Relaxed structures from a DFT study of gaseous GeH3(NEtMe); name: (ethylmethylamino)germane

They can include metastable forms and fragments. An ion may have rearranged or come apart. Learned potentials proposed many of the starting structures.

The neutral form of GeH3(NEtMe) (3 C, 1 Ge, 11 H and 1 N atoms, singlet), relaxed in ωB97X-D3(BJ):
16
pbc="F F F"
Ge -1.281 1.399 1.027
H -2.652 0.891 1.499
H -0.422 1.891 2.202
H -1.494 2.57 0.034
C 1.839 -1.041 -0.135
C 0.992 0.23 -0.101
N -0.402 -0.017 0.254
C -1.153 -0.722 -0.773
H 1.778 -1.568 0.829
H 1.508 -1.733 -0.925
H 2.894 -0.794 -0.334
H 1.42 0.916 0.65
H 1.07 0.751 -1.081
H -0.749 -1.736 -0.935
H -1.146 -0.198 -1.753
H -2.202 -0.84 -0.459

The cation of GeH3(NEtMe) (3 C, 1 Ge, 11 H and 1 N atoms, charge +1, doublet), relaxed in ωB97X-D3(BJ):
16
pbc="F F F"
Ge -1.338 1.373 0.693
H -2.662 0.848 1.234
H -0.377 1.95 1.722
H -1.448 2.145 -0.617
C 1.859 0.343 -0.35
C 0.922 -0.539 0.493
N -0.455 -0.269 0.133
C -1.131 -1.206 -0.725
H 1.742 0.133 -1.424
H 1.679 1.414 -0.172
H 2.897 0.121 -0.063
H 1.136 -1.606 0.335
H 1.046 -0.299 1.562
H -1.273 -2.153 -0.171
H -0.493 -1.433 -1.598
H -2.106 -0.822 -1.052

The neutral form of GeH2(NEtMe) (3 C, 1 Ge, 10 H and 1 N atoms, doublet), relaxed in ωB97X-D3(BJ):
15
pbc="F F F"
Ge -1.44 1.322 0.957
H -2.321 2.258 0.084
H -0.598 2.152 1.965
C 0.873 -1.479 0.714
C 0.999 -0.006 0.323
N -0.216 0.598 -0.202
C -0.649 0.102 -1.494
H 1.825 -1.856 1.122
H 0.093 -1.61 1.482
H 0.608 -2.109 -0.15
H 1.797 0.11 -0.435
H 1.318 0.58 1.201
H 0.168 0.21 -2.231
H -0.951 -0.962 -1.481
H -1.506 0.69 -1.855

The cation of GeH2(NEtMe) (3 C, 1 Ge, 10 H and 1 N atoms, charge +1, singlet), relaxed in ωB97X-D3(BJ):
15
pbc="F F F"
Ge 0.658 -1.4 1.047
H 1.857 -0.797 1.742
H 0.201 -2.833 1.238
C 1.123 1.573 0.258
C -0.075 0.939 -0.421
N -0.308 -0.472 -0.053
C -1.473 -1.075 -0.718
H 2.065 1.065 -0.004
H 1.013 1.595 1.355
H 1.215 2.616 -0.077
H 0.038 0.969 -1.517
H -0.998 1.49 -0.176
H -2.381 -0.512 -0.453
H -1.603 -2.122 -0.412
H -1.334 -1.037 -1.809

The anion of GeH2(NEtMe) (3 C, 1 Ge, 10 H and 1 N atoms, charge -1, singlet), relaxed in ωB97X-D3(BJ):
15
pbc="F F F"
Ge 0.584 2.162 -0.985
H -0.402 2.878 0.106
H -0.487 2.321 -2.18
C 0.92 -1.712 0.641
C 0.811 -0.182 0.587
N 0.082 0.323 -0.555
C -1.335 0.076 -0.439
H 1.393 -2.089 -0.281
H -0.069 -2.191 0.731
H 1.526 -2.036 1.506
H 1.832 0.238 0.553
H 0.366 0.173 1.552
H -1.578 -1.008 -0.389
H -1.783 0.556 0.467
H -1.858 0.491 -1.314
